Relaxed structures from a DFT study of interstitial H near the interface of amorphous HfO2 on amorphous SiO2

They can include metastable forms and reference structures, such as a clean host or a free molecule. Learned potentials proposed many of the starting structures, and made any amorphous part.

A periodic cell (HHf40O150Si35, net moment 1 μB), relaxed in r2SCAN:
226
Lattice="11 0 0 0 11 0 0 0 24.3671" pbc="T T T"
O 7.128 3.75 0.051
Si 8.024 2.376 0.167
Hf 3.373 10.821 0.162
O 0.585 8.809 0.33
Hf 7.896 7.238 0.354
O 1.382 3.202 0.537
O 7.022 1.278 0.888
Hf 4.274 7.614 0.933
O 9.357 2.769 1.046
Hf 10.727 4.562 1.143
O 1.674 0.301 1.167
O 9.019 5.72 1.224
O 6.174 8.025 1.256
O 8.998 8.676 1.406
Hf 10.834 10.493 1.375
Hf 7.27 10.1 1.467
O 3.979 0.906 1.844
O 3.376 9.254 1.914
O 9.001 0.156 1.964
Hf 2.222 2.08 2.127
O 0.718 5.854 2.303
O 4.133 3.353 2.535
O 3.434 6.678 2.495
Hf 5.658 1.963 2.708
O 0.155 1.337 2.838
O 7.376 3.037 2.911
Hf 7.879 5.042 2.853
O 0.239 9.088 2.897
O 5.826 10.804 2.912
Hf 9.239 1.921 3.107
O 9.82 4.133 3.16
Hf 1.664 7.609 3.285
O 7.568 9.178 3.303
O 1.472 3.427 3.428
Hf 9.356 8.287 3.416
Hf 3.725 10.444 3.503
O 5.974 5.424 3.603
Hf 4.014 5.063 3.695
O 2.524 0.976 3.937
O 8.319 6.587 4.124
Hf 0.348 4.976 4.337
O 8.192 0.615 4.361
O 10.911 7.108 4.433
O 2.763 8.755 4.51
O 5.372 1.699 4.639
O 2.183 5.961 4.624
Hf 6.669 10.118 4.847
Hf 1.131 1.975 5.047
O 10.017 2.34 5.142
O 4.683 10.187 5.221
O 3.85 3.854 5.327
O 9.289 9.056 5.32
O 6.163 8.191 5.403
Hf 6.602 6.195 5.529
O 7.539 4.381 5.637
O 4.528 6.264 5.558
O 0.296 0.155 5.697
O 1.253 3.879 5.837
O 10.145 5.302 6.018
Hf 9.213 0.323 6.081
Hf 4.173 8.352 6.141
Hf 9.874 7.309 6.28
Hf 4.472 2.201 6.365
O 2.439 1.637 6.633
Hf 9.059 3.611 6.58
Hf 2.754 5.147 6.597
O 7.314 10.636 6.694
O 8.04 6.801 7.004
O 0.512 8.038 7.15
O 8.409 1.804 7.165
O 2.812 9.723 7.349
Hf 0.865 10.08 7.254
O 3.16 7.017 7.433
O 4.911 0.544 7.532
O 5.931 2.866 7.627
O 9.824 10.289 7.764
O 3.438 3.679 7.948
O 5.111 8.72 7.906
O 0.028 3.031 8.031
O 1.262 5.498 8.032
Hf 6.789 0.965 8.24
O 5.793 5.755 8.16
Hf 1.847 2.247 8.532
O 8.814 4.234 8.5
O 0.908 0.454 8.712
Hf 1.706 7.393 8.823
Hf 7.774 6.021 8.894
Hf 4.047 10.328 8.95
Hf 10.824 4.623 9.238
O 9.787 6.505 9.204
Hf 5.126 4.004 9.254
Hf 4.922 7.35 9.355
O 3.357 1.263 9.506
O 0.445 8.922 9.592
O 6.12 10.43 9.591
O 8.452 1.109 9.653
O 3.204 8.489 9.667
Hf 10.104 10.792 9.738
O 6.965 7.577 9.819
O 3.742 5.805 9.931
O 5.984 2.185 10.073
O 6.899 4.614 10.2
O 1.405 3.525 10.284
O 1.046 6.245 10.505
Hf 7.991 2.906 10.586
O 9.07 9.261 10.654
O 9.855 3.698 10.904
Hf 10.402 7.655 10.88
O 4.01 3.64 11.021
Hf 7.068 9.337 10.998
O 10.841 0.89 11.154
O 5.139 8.313 11.302
O 3.917 10.574 11.266
Hf 4.218 1.66 11.392
Hf 2.591 5.051 11.455
Hf 0.284 2.607 11.898
O 8.985 6.62 11.914
Si 4.19 9.29 12.206
O 7.341 10.869 12.179
O 2.385 1.881 12.333
O 7.864 2.419 12.45
O 0.348 7.92 12.563
O 5.436 1.554 12.922
O 1.041 4.348 12.969
O 3.493 5.896 13.003
O 7.262 8.192 12.993
O 2.928 8.677 13.006
Si 7.001 1.175 13.056
Si 8.401 7.044 13.335
O 5.211 9.724 13.426
Si 1.869 1.426 13.836
O 0.342 1.91 13.783
O 2.004 10.855 13.998
Si 0.058 7.626 14.113
O 7.72 5.853 14.185
Si 6.164 8.654 14.161
O 9.662 4.154 14.266
O 9.455 7.802 14.314
Si 0.256 4.577 14.415
Si 4.324 6.024 14.372
O 5.362 7.291 14.432
Si 2.312 9.341 14.367
O 7.432 0.906 14.593
O 5.076 4.597 14.604
O 0.435 6.16 14.637
O 2.819 2.168 14.891
O 0.969 8.665 14.937
Si 8.421 4.748 15.151
O 7.04 9.369 15.32
O 3.397 9.281 15.562
O 3.455 6.264 15.74
O 7.234 3.802 15.76
O 0.736 3.903 15.803
Si 7.663 10.838 15.759
Si 5.614 3.898 15.97
O 9.22 10.883 16.239
O 4.962 2.439 16.284
Si 3.408 1.992 16.382
O 9.165 5.428 16.417
O 0.317 1.445 16.819
O 3.091 0.504 16.901
Si 3.356 9.93 17.038
O 6.854 0.276 17.083
Si 0.909 2.957 17.094
O 5.067 4.814 17.216
Si 4.182 6.186 17.194
Si 10.023 0.659 17.421
O 2.509 2.921 17.367
O 5.277 7.352 17.446
O 4.771 9.83 17.724
Si 8.919 5.709 17.979
O 2.353 9.074 17.975
O 9.151 1.813 18.188
O 7.577 6.52 18.159
Si 6.171 10.364 18.206
O 3.067 6.464 18.34
O 0.161 3.479 18.443
O 7.026 9.024 18.533
O 10.147 6.571 18.557
Si 6.429 7.518 18.568
O 10.408 10.597 18.59
O 8.711 4.333 18.789
Si 9.694 3.09 19.035
Si 2.581 7.864 19.039
O 5.94 0.231 19.53
O 1.198 7.575 19.767
Si 10.645 7.258 19.918
O 5.918 7.132 20.059
Si 9.896 10.245 20.09
O 3.635 8.365 20.179
O 9.877 8.639 20.264
O 8.409 10.786 20.37
O 9.689 2.81 20.643
Si 7.005 0.502 20.692
O 7.188 2.09 20.796
Si 4.727 7.557 21.07
O 10.399 6.228 21.162
O 10.874 10.954 21.167
Si 8.377 2.826 21.6
O 3.96 6.267 21.665
O 7.871 4.315 21.946
O 6.394 10.935 22.063
O 5.374 8.5 22.238
Si 0.431 0.395 22.611
O 1.012 1.92 22.552
O 1.147 7.487 22.574
O 2.668 4.114 22.738
O 5.267 4.244 22.661
Si 10.823 6.515 22.689
Si 3.932 5.151 22.849
O 1.736 10.326 22.858
O 8.549 2.037 23.019
Si 6.167 9.68 23.023
Si 6.767 4.646 23.089
Si 2.086 2.771 23.44
O 6.884 6.208 23.395
O 9.679 7.491 23.414
Si 1.593 8.753 23.46
O 10.977 5.237 23.636
O 10.46 0.133 23.848
O 3.252 1.71 23.823
O 7.517 9.239 23.797
O 3.151 8.676 23.882
H 10.188 8.147 23.969
O 3.972 5.953 24.247
O 5.313 10.233 24.313

A periodic cell (HHf40O150Si35, charge +1), relaxed in HSE06:
226
Lattice="11 0 0 0 11 0 0 0 24.3671" pbc="T T T"
O 7.045 3.755 0.041
Si 7.95 2.406 0.174
Hf 8.037 7.346 0.176
O 0.498 8.784 0.22
Hf 3.364 10.8 0.221
O 1.2 3.238 0.564
O 6.949 1.31 0.898
Hf 4.351 7.628 0.918
O 9.264 2.833 1.07
Hf 10.597 4.597 1.143
O 1.675 0.155 1.218
O 6.284 7.957 1.228
O 9.045 8.783 1.372
Hf 10.749 10.537 1.4
O 8.748 5.876 1.529
Hf 7.237 10.091 1.47
O 8.919 0.208 1.949
O 3.973 0.899 1.882
O 3.482 9.275 1.908
Hf 2.163 2.031 2.069
O 0.687 5.818 2.271
O 4.168 3.399 2.542
O 3.482 6.7 2.473
O 0.101 1.292 2.702
Hf 5.64 1.975 2.697
O 0.263 9.05 2.812
O 5.849 10.795 2.921
O 7.371 3.023 2.99
Hf 9.215 1.912 3.111
O 9.828 4.106 3.213
Hf 7.928 4.981 3.268
Hf 1.696 7.602 3.275
O 7.57 9.129 3.278
O 1.444 3.345 3.426
Hf 9.372 8.268 3.378
Hf 3.744 10.457 3.521
Hf 4.069 5.092 3.698
O 6.024 5.524 3.673
O 2.473 0.951 3.898
Hf 0.421 4.953 4.317
O 8.41 6.681 4.346
O 8.202 0.595 4.361
O 10.971 7.099 4.38
O 2.768 8.763 4.492
O 5.307 1.67 4.616
O 2.233 5.941 4.574
Hf 6.707 10.077 4.842
Hf 1.176 1.961 5.076
O 10.06 2.303 5.132
O 4.723 10.15 5.214
O 3.926 3.888 5.335
O 9.349 9.095 5.254
O 7.709 4.437 5.443
O 6.191 8.158 5.468
O 4.506 6.294 5.592
O 0.327 0.149 5.718
O 1.323 3.879 5.824
Hf 6.573 6.217 5.766
O 10.226 5.29 5.995
Hf 9.239 0.318 6.071
Hf 9.868 7.29 6.187
Hf 4.158 8.367 6.159
Hf 4.495 2.208 6.369
O 2.476 1.644 6.638
Hf 9.154 3.601 6.587
Hf 2.795 5.146 6.605
O 7.338 10.639 6.678
O 8.425 1.821 7.132
O 8.114 6.803 7.074
O 0.49 8.018 7.12
Hf 0.847 10.054 7.275
O 2.803 9.706 7.362
O 4.927 0.555 7.538
O 3.185 7.011 7.463
O 5.971 2.877 7.597
O 9.823 10.303 7.765
O 3.471 3.676 7.942
O 5.114 8.736 7.904
O 0.043 3.049 7.986
O 1.293 5.495 8.036
O 5.895 5.77 8.04
Hf 6.81 0.963 8.227
Hf 1.861 2.241 8.539
O 8.851 4.264 8.459
O 0.903 0.47 8.703
Hf 1.702 7.4 8.8
Hf 7.839 6.038 8.962
Hf 4.067 10.325 8.957
Hf 10.857 4.624 9.241
Hf 5.157 3.993 9.252
O 9.835 6.482 9.279
Hf 4.934 7.355 9.346
O 3.361 1.257 9.506
O 8.461 1.123 9.639
O 0.456 8.935 9.565
O 6.136 10.438 9.587
O 3.221 8.468 9.666
Hf 10.109 10.809 9.742
O 6.962 7.59 9.811
O 3.862 5.755 9.927
O 5.998 2.197 10.05
O 6.918 4.618 10.178
O 1.412 3.523 10.273
O 1.119 6.264 10.501
Hf 7.995 2.892 10.6
O 9.093 9.268 10.656
O 9.863 3.686 10.88
Hf 10.439 7.677 10.903
O 4.016 3.617 11.007
Hf 7.082 9.341 11.005
O 10.844 0.904 11.152
O 5.151 8.32 11.287
O 3.926 10.566 11.255
Hf 4.209 1.649 11.406
Hf 2.631 5.056 11.456
Hf 0.292 2.615 11.908
O 8.996 6.644 11.893
Si 4.202 9.287 12.202
O 7.365 10.877 12.168
O 2.384 1.875 12.347
O 7.871 2.417 12.455
O 0.377 7.888 12.586
O 5.453 1.545 12.905
O 1.053 4.348 12.974
O 3.521 5.897 12.998
O 7.281 8.194 12.985
O 2.941 8.69 13.008
Si 7.014 1.168 13.059
Si 8.416 7.04 13.323
O 5.235 9.718 13.407
Si 1.855 1.416 13.848
O 0.339 1.927 13.787
O 1.944 10.842 13.973
O 7.731 5.838 14.145
Si 0.074 7.6 14.134
Si 6.184 8.653 14.154
O 9.67 4.156 14.278
O 9.471 7.78 14.308
Si 0.266 4.56 14.431
Si 4.345 6.03 14.374
O 5.383 7.294 14.422
Si 2.304 9.346 14.363
O 7.443 0.897 14.589
O 5.08 4.6 14.604
O 0.45 6.139 14.66
O 2.815 2.126 14.908
O 0.983 8.642 14.948
Si 8.417 4.753 15.143
O 7.063 9.367 15.306
O 3.391 9.33 15.55
O 7.233 3.808 15.749
O 3.482 6.281 15.739
O 0.728 3.882 15.82
Si 7.675 10.834 15.757
Si 5.615 3.899 15.97
O 9.225 10.894 16.248
O 4.959 2.445 16.279
Si 3.412 1.993 16.4
O 9.126 5.463 16.408
O 0.32 1.435 16.852
O 3.111 0.517 16.951
Si 3.359 9.942 17.04
O 6.852 0.258 17.072
Si 0.911 2.946 17.118
O 5.068 4.809 17.214
Si 4.198 6.187 17.195
Si 10.016 0.663 17.441
O 2.512 2.926 17.373
O 5.308 7.331 17.459
O 4.777 9.802 17.709
Si 8.928 5.722 17.977
O 2.355 9.08 17.965
O 9.151 1.819 18.206
O 7.602 6.53 18.235
Si 6.166 10.355 18.195
O 3.08 6.478 18.332
O 0.174 3.462 18.474
O 10.17 6.583 18.523
Si 6.435 7.517 18.596
O 7.017 9.025 18.559
O 10.368 10.598 18.616
O 8.738 4.342 18.778
Si 2.58 7.872 19.024
Si 9.698 3.094 19.05
O 5.934 0.244 19.504
O 1.201 7.59 19.756
Si 10.653 7.257 19.891
O 5.901 7.136 20.082
Si 9.863 10.233 20.109
O 3.62 8.374 20.18
O 9.882 8.629 20.27
O 8.375 10.755 20.427
Si 6.971 0.493 20.69
O 9.655 2.818 20.661
O 7.162 2.075 20.818
O 10.412 6.206 21.118
Si 4.695 7.55 21.067
O 10.84 10.953 21.187
Si 8.342 2.828 21.612
O 3.903 6.276 21.661
O 7.825 4.314 21.948
O 6.291 10.931 22.038
O 5.329 8.472 22.267
O 1.035 1.922 22.544
Si 0.426 0.409 22.604
O 5.224 4.273 22.638
O 1.128 7.443 22.562
Si 10.733 6.535 22.659
O 2.62 4.142 22.815
O 1.726 10.32 22.838
Si 3.896 5.173 22.854
O 8.509 2.055 23.044
Si 6.13 9.675 23
Si 6.723 4.656 23.085
O 6.888 6.198 23.446
O 9.648 7.505 23.352
Si 1.598 8.739 23.361
Si 1.989 2.824 23.508
O 10.814 5.276 23.668
O 7.511 9.285 23.746
O 10.492 0.177 23.871
O 3.088 8.678 23.938
O 3.104 1.796 24.092
O 3.984 5.991 24.238
H 10.658 8.331 24.265
O 5.297 10.169 24.328

A periodic cell (HHf40O150Si35, net moment 1 μB), relaxed in HSE06:
226
Lattice="11 0 0 0 11 0 0 0 24.3671" pbc="T T T"
O 7.024 3.747 0.05
Hf 8.028 7.379 0.13
Si 7.944 2.408 0.173
Hf 3.362 10.805 0.219
O 0.659 8.832 0.339
O 1.188 3.256 0.557
O 6.952 1.314 0.9
Hf 4.271 7.61 0.941
H 1.063 8.191 1.032
O 9.261 2.831 1.062
Hf 10.586 4.612 1.138
O 1.662 0.232 1.218
O 6.21 8.023 1.174
O 9.006 8.766 1.365
Hf 10.756 10.541 1.413
O 8.737 5.893 1.53
Hf 7.212 10.087 1.454
O 8.913 0.198 1.95
O 3.984 0.929 1.869
O 3.545 9.358 1.854
Hf 2.193 2.066 2.059
O 0.683 5.748 2.307
O 4.146 3.402 2.536
O 3.564 6.716 2.577
Hf 5.636 1.98 2.687
O 0.088 1.296 2.754
O 0.201 9.092 2.858
O 5.855 10.819 2.929
O 7.362 3.027 2.981
Hf 9.202 1.902 3.106
O 9.806 4.091 3.222
Hf 7.927 4.981 3.241
Hf 1.677 7.592 3.266
O 7.53 9.108 3.264
O 1.445 3.342 3.44
Hf 9.34 8.26 3.353
Hf 3.758 10.471 3.517
Hf 4.061 5.084 3.712
O 6.023 5.49 3.687
O 2.488 0.964 3.89
Hf 0.409 4.936 4.321
O 10.903 7.068 4.35
O 8.188 0.59 4.364
O 8.359 6.67 4.359
O 2.807 8.799 4.46
O 5.3 1.689 4.611
O 2.218 5.901 4.605
Hf 6.711 10.066 4.836
Hf 1.155 1.944 5.048
O 10.037 2.292 5.146
O 4.736 10.168 5.226
O 9.296 9.087 5.251
O 3.917 3.878 5.362
O 7.694 4.414 5.458
O 6.174 8.153 5.464
O 4.504 6.283 5.594
O 0.309 0.131 5.704
Hf 6.57 6.208 5.73
O 1.3 3.842 5.844
O 10.214 5.279 6.014
Hf 9.226 0.314 6.066
Hf 4.146 8.364 6.126
Hf 9.841 7.282 6.163
Hf 4.48 2.191 6.359
O 2.462 1.617 6.629
Hf 9.135 3.594 6.581
Hf 2.774 5.135 6.594
O 7.327 10.632 6.685
O 8.414 1.811 7.141
O 8.095 6.783 7.072
O 0.47 8.01 7.104
Hf 0.834 10.045 7.259
O 2.786 9.69 7.361
O 4.913 0.545 7.546
O 3.174 7.006 7.451
O 5.955 2.864 7.599
O 9.814 10.295 7.762
O 5.097 8.73 7.897
O 0.03 3.031 8.016
O 3.452 3.659 7.953
O 1.282 5.488 8.041
O 5.871 5.753 8.063
Hf 6.799 0.95 8.22
Hf 1.855 2.232 8.517
O 8.835 4.241 8.475
O 0.896 0.454 8.696
Hf 1.693 7.396 8.781
Hf 4.05 10.312 8.946
Hf 7.825 6.02 8.953
Hf 5.143 3.986 9.242
Hf 10.848 4.616 9.243
O 9.818 6.47 9.286
Hf 4.926 7.346 9.329
O 3.343 1.245 9.509
O 8.452 1.109 9.639
O 0.446 8.926 9.558
O 6.127 10.426 9.585
O 3.209 8.456 9.666
Hf 10.106 10.802 9.732
O 6.955 7.579 9.806
O 3.845 5.751 9.924
O 5.987 2.186 10.053
O 6.906 4.607 10.184
O 1.411 3.524 10.28
O 1.111 6.265 10.499
Hf 7.993 2.889 10.58
O 9.088 9.258 10.647
O 9.859 3.68 10.89
Hf 10.437 7.669 10.892
O 4.012 3.612 11.009
Hf 7.076 9.331 10.986
O 10.84 0.894 11.15
O 5.147 8.31 11.284
O 3.922 10.558 11.254
Hf 4.213 1.643 11.389
Hf 2.625 5.052 11.442
Hf 0.294 2.607 11.896
O 9.002 6.633 11.898
Si 4.2 9.279 12.195
O 7.359 10.86 12.165
O 2.386 1.865 12.342
O 7.866 2.406 12.438
O 0.368 7.898 12.582
O 5.449 1.533 12.902
Si 7.012 1.16 13.043
O 1.049 4.341 12.972
O 3.516 5.891 12.996
O 7.28 8.186 12.977
O 2.937 8.686 13.003
Si 8.416 7.037 13.319
O 5.229 9.71 13.406
Si 1.855 1.413 13.839
O 0.34 1.926 13.783
O 1.936 10.839 13.978
O 7.728 5.834 14.14
Si 0.069 7.6 14.126
Si 6.187 8.649 14.144
O 9.668 4.149 14.281
O 9.466 7.779 14.309
Si 0.264 4.555 14.423
Si 4.346 6.027 14.365
O 5.386 7.289 14.418
Si 2.301 9.342 14.356
O 7.452 0.895 14.575
O 5.083 4.597 14.599
O 0.443 6.136 14.649
O 2.814 2.124 14.901
O 0.984 8.635 14.946
Si 8.416 4.754 15.138
O 7.072 9.364 15.292
O 3.392 9.329 15.54
O 7.236 3.803 15.745
O 3.491 6.279 15.736
Si 7.685 10.832 15.741
O 0.729 3.889 15.819
Si 5.619 3.896 15.963
O 9.232 10.9 16.244
O 4.96 2.443 16.272
Si 3.412 1.993 16.392
O 9.118 5.478 16.397
O 0.324 1.443 16.843
O 3.114 0.518 16.944
Si 3.365 9.942 17.028
O 6.859 0.253 17.054
Si 0.914 2.952 17.115
O 5.076 4.805 17.209
Si 4.214 6.189 17.189
Si 10.027 0.663 17.44
O 2.515 2.928 17.366
O 5.333 7.325 17.446
O 4.786 9.801 17.69
Si 8.942 5.729 17.97
O 2.366 9.081 17.955
O 9.168 1.814 18.221
Si 6.171 10.359 18.183
O 3.1 6.483 18.326
O 7.627 6.548 18.251
O 0.182 3.463 18.474
O 10.2 6.57 18.505
Si 6.442 7.516 18.603
O 7.012 9.03 18.566
O 10.398 10.59 18.598
O 8.739 4.339 18.75
Si 2.599 7.877 19.019
Si 9.704 3.102 19.056
O 5.944 0.274 19.472
O 1.22 7.595 19.739
Si 10.676 7.242 19.882
O 5.891 7.117 20.074
Si 9.879 10.224 20.091
O 3.637 8.383 20.169
O 9.894 8.619 20.237
O 8.389 10.765 20.367
Si 6.997 0.519 20.65
O 9.657 2.868 20.671
O 7.189 2.102 20.773
O 10.468 6.178 21.092
Si 4.705 7.564 21.075
O 10.837 10.954 21.175
Si 8.331 2.865 21.613
O 3.906 6.302 21.688
O 7.783 4.336 21.964
O 6.33 10.964 21.995
O 5.365 8.517 22.224
Si 0.404 0.404 22.608
O 0.997 1.923 22.555
O 5.184 4.263 22.65
Si 10.67 6.59 22.647
O 1.046 7.526 22.555
O 2.582 4.143 22.775
O 1.714 10.341 22.841
Si 3.858 5.174 22.864
O 8.498 2.074 23.033
Si 6.134 9.728 22.977
Si 6.676 4.662 23.112
O 9.44 7.457 23.153
Si 1.609 8.765 23.367
Si 1.97 2.83 23.501
O 6.788 6.193 23.509
O 10.808 5.366 23.701
O 7.501 9.329 23.74
O 10.468 0.13 23.861
O 3.14 8.69 23.853
O 3.099 1.822 24.082
O 3.898 5.957 24.264
O 5.302 10.295 24.262

A periodic cell (HHf40O150Si35, net moment 1 μB), relaxed in HSE06:
226
Lattice="11 0 0 0 11 0 0 0 24.3671" pbc="T T T"
O 7.118 3.751 0.048
Si 8.011 2.378 0.166
Hf 3.377 10.819 0.171
Hf 7.894 7.242 0.336
O 0.561 8.825 0.305
O 1.365 3.199 0.531
O 7.015 1.284 0.894
Hf 4.273 7.613 0.928
O 9.342 2.778 1.039
Hf 10.721 4.568 1.131
O 1.684 0.286 1.181
O 9.02 5.727 1.215
O 6.172 8.031 1.237
O 8.978 8.675 1.404
Hf 10.833 10.502 1.367
Hf 7.263 10.099 1.466
O 3.979 0.914 1.853
O 3.414 9.27 1.903
O 8.997 0.155 1.953
Hf 2.216 2.078 2.123
O 0.715 5.845 2.305
O 4.125 3.36 2.544
O 3.426 6.684 2.491
Hf 5.649 1.969 2.714
O 0.144 1.33 2.817
Hf 7.874 5.039 2.827
O 7.372 3.038 2.909
O 0.232 9.073 2.877
O 5.828 10.814 2.916
Hf 9.235 1.92 3.095
O 9.812 4.135 3.143
Hf 1.655 7.599 3.293
O 7.565 9.185 3.303
O 1.453 3.413 3.426
Hf 9.349 8.289 3.409
Hf 3.722 10.451 3.502
O 5.976 5.429 3.589
Hf 4.016 5.073 3.698
O 2.512 0.98 3.931
O 8.31 6.587 4.102
Hf 0.344 4.968 4.323
O 8.199 0.615 4.358
O 10.906 7.104 4.425
O 2.764 8.758 4.495
O 5.356 1.701 4.641
O 2.18 5.957 4.619
Hf 6.668 10.126 4.844
Hf 1.129 1.978 5.05
O 10.014 2.348 5.133
O 4.681 10.181 5.212
O 3.853 3.867 5.333
O 9.294 9.044 5.316
O 6.164 8.203 5.412
Hf 6.614 6.212 5.498
O 4.537 6.274 5.544
O 7.527 4.393 5.645
O 0.291 0.167 5.705
O 1.251 3.883 5.83
O 10.141 5.301 5.997
Hf 9.209 0.338 6.084
Hf 4.173 8.355 6.141
Hf 9.877 7.306 6.274
Hf 4.468 2.21 6.372
O 2.438 1.647 6.636
Hf 9.051 3.623 6.571
Hf 2.747 5.146 6.595
O 7.318 10.653 6.686
O 8.044 6.794 7
O 0.505 8.045 7.147
O 8.408 1.817 7.163
Hf 0.86 10.085 7.257
O 3.158 7.013 7.424
O 2.805 9.717 7.351
O 4.909 0.549 7.532
O 5.924 2.864 7.638
O 9.829 10.306 7.764
O 5.101 8.719 7.909
O 0.045 3.036 8.046
O 3.438 3.682 7.95
O 1.257 5.507 8.028
Hf 6.785 0.969 8.242
O 5.789 5.757 8.193
Hf 1.852 2.249 8.54
O 8.832 4.253 8.485
O 0.914 0.454 8.715
Hf 1.707 7.399 8.814
Hf 7.774 6.02 8.894
Hf 4.048 10.327 8.947
Hf 10.829 4.629 9.244
O 9.786 6.506 9.22
Hf 5.129 4.005 9.265
Hf 4.923 7.351 9.363
O 3.361 1.262 9.516
O 8.448 1.108 9.649
O 0.445 8.923 9.588
O 6.119 10.431 9.584
O 3.206 8.488 9.665
Hf 10.11 10.8 9.74
O 6.963 7.579 9.817
O 3.751 5.805 9.947
O 5.986 2.188 10.08
O 6.915 4.602 10.193
O 1.408 3.535 10.296
O 1.051 6.25 10.497
Hf 7.993 2.895 10.595
O 9.077 9.268 10.652
O 9.857 3.691 10.899
Hf 10.405 7.659 10.881
O 4.008 3.639 11.027
Hf 7.071 9.337 10.99
O 10.837 0.902 11.153
O 5.142 8.324 11.303
O 3.924 10.576 11.271
Hf 4.219 1.66 11.401
Hf 2.596 5.058 11.461
Hf 0.289 2.612 11.902
O 8.984 6.627 11.908
Si 4.195 9.296 12.212
O 7.338 10.863 12.175
O 2.385 1.881 12.349
O 7.871 2.406 12.453
O 0.353 7.894 12.568
O 5.446 1.549 12.921
O 1.032 4.35 12.98
O 3.496 5.892 13.017
O 7.263 8.188 12.987
O 2.93 8.691 13.01
Si 7.007 1.165 13.056
Si 8.402 7.041 13.328
O 5.213 9.718 13.433
Si 1.856 1.421 13.844
O 0.339 1.925 13.789
O 1.952 10.848 13.986
Si 0.056 7.61 14.115
O 7.723 5.846 14.169
Si 6.173 8.649 14.156
O 9.658 4.151 14.293
O 9.455 7.794 14.307
Si 0.251 4.568 14.429
Si 4.331 6.026 14.38
O 5.371 7.29 14.432
Si 2.294 9.347 14.364
O 7.448 0.893 14.586
O 5.075 4.599 14.615
O 0.426 6.149 14.653
O 2.814 2.129 14.911
O 0.965 8.649 14.936
Si 8.412 4.757 15.156
O 7.057 9.361 15.308
O 3.371 9.315 15.563
O 7.229 3.81 15.764
O 0.734 3.898 15.817
O 3.475 6.273 15.752
Si 7.675 10.827 15.75
Si 5.611 3.897 15.977
O 9.227 10.88 16.242
O 4.958 2.441 16.286
Si 3.41 1.987 16.4
O 9.132 5.46 16.42
O 0.322 1.441 16.823
O 3.11 0.511 16.953
Si 3.356 9.934 17.048
O 6.853 0.259 17.065
Si 0.912 2.95 17.103
O 5.065 4.803 17.226
Si 4.199 6.183 17.203
Si 10.03 0.656 17.422
O 2.51 2.922 17.373
O 5.312 7.326 17.457
O 4.781 9.8 17.706
Si 8.928 5.71 17.989
O 2.361 9.076 17.986
O 9.159 1.806 18.188
O 7.603 6.521 18.236
Si 6.173 10.351 18.188
O 3.087 6.473 18.345
O 0.171 3.46 18.458
O 7.03 9.022 18.533
O 10.169 6.556 18.556
Si 6.441 7.517 18.592
O 10.416 10.598 18.591
O 8.727 4.321 18.773
Si 9.7 3.079 19.038
Si 2.589 7.864 19.044
O 5.946 0.229 19.504
O 1.207 7.566 19.763
Si 10.656 7.255 19.911
O 5.916 7.152 20.079
Si 9.903 10.242 20.086
O 3.63 8.364 20.194
O 9.891 8.638 20.249
O 8.414 10.777 20.362
O 9.673 2.804 20.644
Si 7.006 0.484 20.672
O 7.18 2.07 20.793
Si 4.718 7.555 21.081
O 10.403 6.236 21.161
O 10.874 10.947 21.169
Si 8.36 2.813 21.598
O 3.958 6.257 21.66
O 7.851 4.299 21.938
O 6.385 10.902 22.028
O 5.353 8.485 22.263
O 1.031 1.921 22.532
Si 0.444 0.401 22.602
O 1.143 7.502 22.568
O 2.667 4.112 22.743
O 5.259 4.239 22.663
Si 10.826 6.526 22.685
Si 3.928 5.148 22.848
O 1.743 10.332 22.852
O 8.528 2.035 23.02
Si 6.161 9.673 23.016
Si 6.758 4.64 23.084
Si 2.083 2.771 23.442
O 6.885 6.197 23.388
O 9.682 7.499 23.409
Si 1.584 8.766 23.454
O 10.983 5.256 23.634
O 10.481 0.162 23.845
O 7.511 9.239 23.789
O 3.239 1.717 23.854
O 3.133 8.681 23.898
H 10.197 8.152 23.96
O 3.968 5.956 24.239
O 5.316 10.248 24.296
